Relaxed crystal structures

CaPd2Al3 (P6/mmm), relaxed in r2SCAN:
{"group": "P6/mmm", "cell": {"a": 5.457, "c": 4.165}, "sites": [["Ca", "1a", 0, 0, 0], ["Pd", "2c", "1/3", "2/3", 0], ["Al", "3g", 0.5, 0, 0.5]]}

Pd2Ag2Al (I4/mmm), relaxed in r2SCAN:
{"group": "I4/mmm", "cell": {"a": 2.913, "c": 18.276}, "sites": [["Pd", "4e", 0, 0, 0.4158], ["Ag", "4e", 0, 0, 0.1944], ["Al", "2a", 0, 0, 0]]}

Pd2Ag2Al (I4/mmm), relaxed in PBEsol:
{"group": "I4/mmm", "cell": {"a": 2.89, "c": 18.118}, "sites": [["Pd", "4e", 0, 0, 0.4147], ["Ag", "4e", 0, 0, 0.195], ["Al", "2a", 0, 0, 0]]}
